Relaxed surfaces of BeB3GaO7 (Pnna)

Miller indices refer to the conventional cell with roughly a = 6.4 Å, b = 5.2 Å, c = 10.9 Å. A slab's termination, or an adsorbate's site, needn't be the most stable one. Unless it was free, the lattice is the bulk crystal's, which may come from another functional.

A (101) slab (24 B, 8 Be, 8 Ga and 56 O atoms), relaxed in r2SCAN:
96
Lattice="5.1836 0 0 0 12.6415 0 0 0 24.4277" pbc="T T F"
O 1.342 4.821 6.993
O 1.25 11.141 6.993
B 1.374 6.143 7.311
B 1.218 12.464 7.311
O 5.161 0.388 7.523
O 2.614 6.709 7.523
O 2.4 0.478 7.599
O 0.192 6.799 7.599
O 3.713 2.53 7.811
O 4.063 8.851 7.811
O 1.31 2.646 8.007
O 1.282 8.967 8.007
B 2.574 1.936 8.242
B 1.273 4.082 8.228
Ga 3.885 5.462 8.184
B 0.018 8.256 8.242
B 1.319 10.403 8.228
Ga 3.89 11.783 8.184
Be 5.052 1.92 8.251
Be 2.724 8.241 8.251
O 0.054 4.491 8.96
O 2.538 10.812 8.96
O 2.422 4.554 9.114
O 0.17 10.874 9.114
O 2.648 1.562 9.772
O 5.127 7.883 9.772
O 5.052 1.6 9.869
O 2.724 7.921 9.869
B 3.842 1.993 10.539
B 3.934 8.314 10.539
B 2.576 4.28 10.581
Be 5.165 4.292 10.572
B 0.016 10.601 10.581
Be 2.61 10.612 10.572
O 3.777 3.47 10.805
O 3.998 9.791 10.805
Ga 1.266 0.733 10.876
Ga 1.325 7.054 10.876
O 1.365 3.637 11.103
O 1.227 9.958 11.103
O 2.725 5.646 11.176
O 5.05 11.966 11.176
O 5.122 5.732 11.258
O 2.653 12.053 11.258
O 3.862 1.327 11.899
B 3.913 6.151 11.898
O 3.914 7.647 11.899
B 3.862 12.472 11.898
O 1.27 1.696 12.529
B 1.271 3.192 12.529
O 1.322 8.016 12.529
B 1.321 9.512 12.529
O 0.061 3.611 13.169
O 2.531 9.932 13.169
O 2.459 3.697 13.252
O 3.818 5.706 13.325
O 0.133 10.018 13.252
O 3.957 12.026 13.325
Ga 3.858 2.289 13.552
O 1.407 5.873 13.623
Ga 3.917 8.61 13.552
O 1.185 12.194 13.623
B 2.607 5.063 13.846
B 5.168 11.383 13.846
B 1.25 1.029 13.888
Be 0.018 5.051 13.856
B 1.342 7.35 13.888
Be 2.573 11.372 13.856
O 2.46 1.422 14.559
O 0.132 7.743 14.559
O 0.056 1.46 14.656
O 2.535 7.781 14.656
O 2.762 4.789 15.313
O 5.014 11.11 15.313
O 5.13 4.852 15.467
O 2.646 11.173 15.467
Be 2.46 1.102 16.177
B 5.166 1.087 16.186
Ga 1.298 3.881 16.244
B 3.911 5.261 16.2
Be 0.132 7.423 16.177
B 2.609 7.407 16.186
Ga 1.293 10.201 16.244
B 3.864 11.582 16.2
O 3.902 0.376 16.421
O 3.874 6.697 16.421
O 1.121 0.492 16.617
O 1.471 6.813 16.617
O 4.991 2.544 16.829
O 2.784 8.865 16.829
O 2.569 2.634 16.905
O 0.022 8.955 16.905
B 3.81 3.2 17.117
B 3.966 9.52 17.117
O 3.842 4.522 17.435
O 3.934 10.843 17.435

A (001) slab (12 B, 4 Be, 4 Ga and 28 O atoms), relaxed in r2SCAN:
48
Lattice="5.1836 0 0 0 6.4574 0 0 0 25.456" pbc="T T F"
O 3.928 4.814 6.662
O 1.256 4.872 6.662
B 0 4.843 6.819
Be 2.592 4.843 7.478
O 0.066 3.34 8.6
O 2.496 3.512 8.609
O 2.688 6.175 8.609
O 5.118 6.346 8.6
B 3.893 0.26 8.968
B 1.29 2.969 8.968
Ga 1.268 0.085 9.915
Ga 3.916 3.144 9.915
O 3.812 1.239 10.035
O 1.372 1.99 10.035
B 3.875 0.471 11.323
B 1.309 2.758 11.323
O 0.084 3.518 11.282
O 2.478 3.659 11.305
O 2.706 6.027 11.305
O 5.1 6.168 11.282
Be 0 4.843 12.176
B 2.592 4.843 12.199
O 3.8 1.446 12.431
O 1.383 1.783 12.431
O 3.8 4.674 13.025
O 1.383 5.012 13.025
Be 0 1.614 13.28
B 2.592 1.614 13.256
B 3.875 3.7 14.133
B 1.309 5.986 14.133
O 0.084 0.29 14.174
O 2.478 0.43 14.151
O 2.706 2.799 14.151
O 5.1 2.939 14.174
O 3.812 4.468 15.421
O 1.372 5.218 15.421
Ga 1.268 3.313 15.541
Ga 3.916 6.373 15.541
B 3.893 3.488 16.488
B 1.29 6.198 16.488
O 2.496 0.283 16.847
O 2.688 2.946 16.847
O 0.066 0.111 16.856
O 5.118 3.117 16.856
Be 2.592 1.614 17.978
B 0 1.614 18.637
O 1.256 1.643 18.794
O 3.928 1.585 18.794

A (102) slab (36 B, 12 Be, 12 Ga and 84 O atoms), relaxed in r2SCAN:
144
Lattice="5.1836 0 0 0 16.879 0 0 0 27.1402" pbc="T T F"
O 3.753 16.701 6.901
O 1.359 0.093 7.029
B 1.301 1.507 7.265
O 0.141 2.117 7.393
B 1.22 14.065 7.393
O 5.178 14.677 7.405
O 1.25 12.714 7.544
O 2.404 14.774 7.452
B 2.62 16.367 7.485
Be 5.084 16.385 7.514
O 2.462 2.12 7.627
Ga 3.87 13.763 8.431
Be 5.165 2.548 8.848
B 2.625 2.445 8.961
B 1.302 12.473 8.959
O 2.834 3.979 9.057
O 5.106 4.234 9.084
O 4.009 10.892 9.086
O 2.691 16.595 9.121
Ga 1.469 5.1 9.226
O 3.617 6.154 9.241
O 1.236 11.047 9.243
O 5.101 16.658 9.184
O 3.835 1.853 9.534
B 1.302 8.247 9.517
O 2.519 13.107 9.513
B 3.913 4.817 9.613
O 2.53 8.779 9.562
O 0.109 8.884 9.572
O 0.151 13.215 9.627
B 3.892 0.372 9.686
O 1.172 6.848 9.713
Be 2.678 10.464 9.725
B 5.141 10.507 9.713
O 1.374 2.205 9.777
Ga 3.891 7.6 10.336
Ga 1.305 16.191 10.41
B 0.011 13.471 11.092
Be 2.601 13.479 11.081
O 3.908 0.19 11.216
B 1.29 2.192 11.234
O 3.841 4.772 11.168
O 5.067 14.953 11.186
O 2.665 15.067 11.247
O 1.399 5.083 11.288
B 1.26 6.63 11.254
O 2.691 10.742 11.338
O 5.094 10.656 11.251
O 3.99 12.798 11.589
O 1.308 0.769 11.707
O 0.042 7.166 11.693
B 3.887 15.663 11.696
O 0.088 2.792 11.757
O 2.471 2.918 11.812
O 2.44 7.246 11.765
B 3.908 11.324 11.832
O 1.219 13.044 11.813
B 2.66 4.378 11.909
Be 5.18 4.359 11.94
Ga 3.892 1.649 12.424
Ga 1.31 10.259 12.563
B 1.314 0.542 13.184
B 2.595 7.565 13.249
O 3.977 15.714 13.196
O 2.727 4.764 13.322
Be 5.173 7.591 13.252
O 2.731 9.028 13.31
O 3.896 11.151 13.333
B 1.317 13.096 13.302
O 5.137 4.86 13.444
O 5.132 9.157 13.389
O 1.206 15.959 13.403
O 2.545 1.109 13.696
O 3.798 6.889 13.737
O 0.135 1.205 13.818
B 3.909 9.752 13.838
O 1.304 11.697 13.807
O 2.54 13.691 13.751
O 0.139 13.82 13.83
O 1.385 7.134 13.944
B 0.003 15.283 13.891
Be 2.581 15.257 13.888
B 3.906 5.427 13.956
Ga 3.902 12.589 14.577
Ga 1.3 4.32 14.716
B 0.068 1.591 15.231
Be 2.588 1.61 15.201
O 5.063 3.051 15.328
O 3.811 9.805 15.328
B 1.316 11.524 15.308
O 2.68 3.177 15.383
O 3.899 5.2 15.433
B 1.295 7.186 15.444
O 5.032 15.602 15.375
O 2.634 15.682 15.447
O 1.398 10.051 15.552
O 0.099 12.106 15.803
O 3.991 0.886 15.852
B 3.882 3.777 15.906
O 1.316 5.779 15.925
O 0.073 7.781 15.893
O 2.502 12.192 15.889
B 3.852 16.219 15.886
O 1.249 1.197 15.973
O 2.475 7.895 15.954
B 2.603 9.377 16.048
Be 0.01 9.369 16.059
Ga 3.897 6.658 16.73
Ga 1.3 15.248 16.804
O 3.966 3.764 17.364
B 2.549 12.341 17.427
Be 0.086 12.384 17.415
O 3.764 16 17.427
B 1.322 1.153 17.527
B 1.301 5.597 17.455
O 2.743 9.633 17.514
O 1.243 4.116 17.606
O 5.111 9.741 17.627
O 2.701 13.964 17.568
O 5.122 14.069 17.578
B 3.893 14.601 17.623
Ga 4.061 0.869 17.914
O 3.828 11.801 17.897
O 1.025 16.694 17.899
O 2.51 6.191 17.957
O 0.099 6.253 18.019
O 2.514 1.735 18.056
O 0.242 1.99 18.083
O 1.417 11.956 18.054
B 0.033 3.524 18.179
B 3.894 10.375 18.182
Be 2.573 3.421 18.292
Ga 1.278 9.085 18.709
O 5.054 3.849 19.513
Be 2.492 6.463 19.627
O 3.842 10.134 19.596
O 2.733 3.852 19.747
B 0.029 6.481 19.655
O 4.995 8.075 19.689
O 2.586 8.172 19.735
B 3.811 8.783 19.747
B 3.893 4.462 19.876
O 3.951 5.877 20.111
O 1.162 6.147 20.239

A (112) slab (48 B, 16 Be, 16 Ga and 112 O atoms), relaxed in r2SCAN with the first 82 atoms held:
192
Lattice="8.2806 0 0 -1.7907 13.5451 0 0 0 27.9843" pbc="T T F"
B -0.444 6.397 11.217
O 7.651 0.967 11.284
O 5.036 4.726 11.326
B 5.319 9.916 11.316
O 7.01 7.618 11.448
O 2.725 8.34 11.563
O 3.874 1.446 11.726
B 4.416 6.042 11.695
O 4.699 11.232 11.685
B 1.898 9.56 11.793
Be 2.881 0.186 12.006
Be 1.986 6.958 12.006
O 3.06 5.774 12.086
O 0.542 9.263 12.162
O 2.076 12.481 12.175
O 1.349 2.424 12.251
Ga 2.481 3.967 12.347
Ga 6.526 4.012 12.285
O -0.478 5.55 12.426
O 5.284 9.002 12.475
B 7.022 1 12.611
O 6.017 2.108 12.638
B 6.126 7.772 12.611
O -1.537 12.201 12.589
O 5.242 6.614 12.797
B 5.31 11.957 12.848
B 4.583 1.93 12.946
O 2.518 10.292 12.947
O 4.601 13.265 12.961
O 1.889 0.281 13.293
O 3.972 3.253 13.307
B 1.907 11.615 13.308
B 1.18 1.588 13.406
O 1.247 6.931 13.457
B 0.364 5.773 13.643
O 0.473 11.437 13.616
B -0.532 12.545 13.643
O 8.027 1.344 13.665
O 1.206 4.544 13.779
O 6.968 7.995 13.828
Ga 4.008 9.578 13.907
Ga -0.036 9.533 13.969
O 5.141 11.121 14.003
O 4.414 1.064 14.079
O 5.948 4.282 14.092
Be 4.504 6.587 14.248
O 3.43 7.771 14.168
Be 3.608 13.359 14.248
B 4.592 3.985 14.461
O 2.616 12.099 14.528
O 1.791 2.314 14.569
B 2.074 7.503 14.559
O 3.765 5.205 14.691
O -0.52 5.928 14.806
B 1.171 3.629 14.938
O 1.454 8.819 14.928
B 6.934 7.148 15.037
O -1.162 12.578 14.97
Be 7.022 4.546 15.249
Be 6.126 11.318 15.249
O -0.185 3.361 15.33
O 5.578 6.85 15.406
O -1.169 10.068 15.418
O 6.385 0.012 15.494
Ga 3.281 1.6 15.529
Ga 7.517 1.554 15.59
O 4.557 3.137 15.67
O 2.039 6.589 15.718
O 3.499 9.788 15.833
B 2.881 5.36 15.855
B 1.986 12.132 15.855
O 0.981 13.24 15.881
O 1.997 4.201 16.041
B 2.065 9.544 16.091
O -0.727 7.88 16.191
O 1.356 10.852 16.204
B -0.453 13.063 16.189
O 0.727 0.84 16.55
O 5.134 11.413 16.536
B 6.942 9.202 16.551
B 4.425 12.72 16.65
O 6.283 4.519 16.7
O -0.86 11.882 7.11
O 4.91 12.685 7.178
O -0.663 9.472 7.293
O 1.536 12.319 7.284
O 3.936 8.959 7.532
B -1.314 10.626 7.455
O 0.208 7.26 7.838
Be 2.436 11.318 7.825
Ga 8.094 0.011 7.943
B 0.33 12.336 7.869
O 5.712 10.602 8.112
B 4.782 11.708 8.096
B -0.595 8.358 8.215
B 2.829 8.866 8.217
O 1.861 9.872 8.203
O 1.617 0.183 8.316
O 7.12 3.9 8.516
Be 5.14 9.131 8.542
O 6.262 7.955 8.562
O 3.622 11.542 8.825
O 7.115 1.297 8.929
O 4.61 4.874 8.927
Be 6.405 2.662 8.961
Ga 1.239 6.582 9.114
O 1.106 4.597 9.24
Ga 5.69 6.307 9.175
O 2.726 7.832 9.195
O 0.247 11.402 9.199
O 3.536 1.091 9.366
B 0.98 10.132 9.383
B 2.199 0.821 9.537
O 1.365 2.236 9.646
B 1.885 3.518 9.642
B -0.528 4.351 9.616
O 0.122 8.988 9.558
O 5.84 12.727 9.702
O 5.158 2.698 9.956
B 4.486 4.04 10.047
O 7.284 5.717 10.031
B 6.937 0.43 10.099
O 4.509 9.277 10.166
O 5.519 0.247 10.388
B 4.479 1.394 10.35
O 3.024 3.767 10.39
B 3.636 8.149 10.446
O 4.463 6.953 10.572
O 1.914 10.384 10.571
O 1.899 0.025 10.72
Ga 3.194 11.943 10.709
Ga -0.999 12.005 10.658
O 7.729 3.524 10.831
O 0.906 6.696 10.911
O 6.659 10.188 10.903
Be 0.365 2.215 10.991
Be -0.557 9.002 10.995
B 5.394 3.345 16.903
O 5.527 9.025 16.905
B 4.491 10.154 16.919
O 3.003 12.496 16.87
O 6.185 2.079 17.05
O 3.714 5.562 17.077
Ga 0.792 7.163 17.089
Ga 4.982 7.08 17.208
O 1.884 8.725 17.282
O -0.616 12.164 17.264
O 2.645 1.813 17.416
O 0.179 5.438 17.455
Be 0.37 10.988 17.473
Be 1.274 4.177 17.574
B 1.281 1.473 17.827
B 7.093 5.147 17.801
O -0.637 9.765 17.844
O 4.951 13.392 17.886
O 0.443 2.792 18.017
O 4.537 3.446 18.074
O 3.828 10.279 18.142
O 6.382 6.341 18.238
B 6.131 1.203 18.319
B 3.595 4.658 18.32
Be 3.829 2.041 18.352
Be 3.053 8.999 18.443
O 2.336 4.309 18.623
O 4.777 0.855 18.74
O 3.902 7.675 18.669
Ga 6.589 12.773 18.654
B 7.597 2.917 18.821
Ga 3.007 12.377 18.777
O 1.424 11.352 18.871
O 1.148 0.659 18.972
O 7.076 4.219 19.003
O 0.457 7.658 19.244
O 6.916 1.848 19.31
B -1.122 9.891 19.263
O 6.184 11.063 19.422
O 4.189 5.373 19.495
O 6.604 8.588 19.743
B 1.186 10.278 19.687
B 3.761 6.777 19.876
B -0.748 7.532 19.935
B 1.651 7.867 19.929
O 2.108 9.218 19.853
Ga 5.938 5.677 20.021
O -0.041 10.133 20.186
B 4.91 10.967 20.188
O 4.142 12.089 20.154
O 2.406 6.88 20.343
Be 5.269 8.535 20.633
O 7.363 6.514 20.78
O 4.782 7.096 20.837
O 4.72 9.882 20.924

A (001) slab (24 B, 8 Be, 8 Ga and 56 O atoms), relaxed in r2SCAN:
96
Lattice="5.1836 0 0 0 12.9148 0 0 0 24.8078" pbc="T T F"
O 3.921 10.827 6.785
O 1.263 11.774 6.785
B 3.828 9.713 7.544
B 1.355 12.888 7.544
Ga 1.21 10.29 7.829
Ga 3.973 12.311 7.829
O 2.542 0.534 7.9
O 2.641 9.152 7.9
O 0.207 0.566 8.042
O 4.977 9.12 8.042
O 2.742 3.103 8.241
O 2.441 6.583 8.241
O 5.082 2.89 8.389
O 0.102 6.796 8.389
B 3.92 3.579 8.567
B 1.264 6.107 8.567
Be 2.598 1.787 9.018
Be 2.586 7.899 9.018
B 0.047 1.747 9.156
B 5.137 7.939 9.156
O 3.997 4.711 9.418
O 1.187 4.975 9.418
O 1.207 11.284 9.416
O 3.976 11.317 9.416
O 3.999 1.346 9.899
O 1.184 8.34 9.899
O 1.257 1.778 9.98
O 3.927 7.908 9.98
B 0 4.843 10.228
Be 2.592 4.843 10.193
B 0 11.3 10.245
Be 2.592 11.3 10.26
B 3.913 0.461 11.106
B 1.343 2.752 11.127
O 2.553 3.509 11.099
O 0.15 3.64 11.111
O 5.034 6.046 11.111
O 2.63 6.177 11.099
B 3.84 6.934 11.127
B 1.271 9.225 11.106
O 2.502 9.971 11.112
O 0.058 10.099 11.111
O 5.125 12.502 11.111
O 2.682 12.63 11.112
Ga 1.327 0.073 12.41
O 3.928 1.261 12.381
O 1.336 1.967 12.426
Ga 3.919 3.155 12.398
Ga 1.265 6.531 12.398
O 3.847 7.719 12.426
O 1.255 8.425 12.381
Ga 3.857 9.613 12.41
B 3.935 0.477 13.681
B 1.321 2.767 13.702
O 0.09 3.514 13.696
O 2.534 3.641 13.696
O 2.65 6.045 13.696
O 5.094 6.172 13.696
B 3.863 6.919 13.702
B 1.249 9.209 13.681
O 0.038 9.967 13.708
O 2.442 10.098 13.696
O 2.742 12.503 13.696
O 5.145 12.634 13.708
Be 0 4.843 14.548
B 2.592 4.843 14.563
Be 0 11.3 14.615
B 2.592 11.3 14.579
O 3.849 1.451 14.828
O 1.335 8.235 14.828
O 1.408 1.882 14.909
O 3.776 7.804 14.909
O 1.384 4.827 15.392
O 3.799 4.859 15.392
O 3.779 11.168 15.39
O 1.405 11.433 15.39
B 2.639 1.482 15.652
B 2.545 8.204 15.652
Be 0.006 1.442 15.79
Be 5.178 8.245 15.79
B 3.855 10.037 16.241
B 1.328 12.564 16.241
O 2.49 0.339 16.419
O 2.694 9.347 16.419
O 0.15 0.126 16.567
O 5.033 9.56 16.567
O 2.798 2.663 16.766
O 2.385 7.024 16.766
O 5.134 2.695 16.908
O 0.05 6.991 16.908
Ga 1.381 3.832 16.979
Ga 3.802 5.854 16.979
B 3.947 3.255 17.263
B 1.236 6.431 17.263
O 3.855 4.369 18.023
O 1.329 5.317 18.023
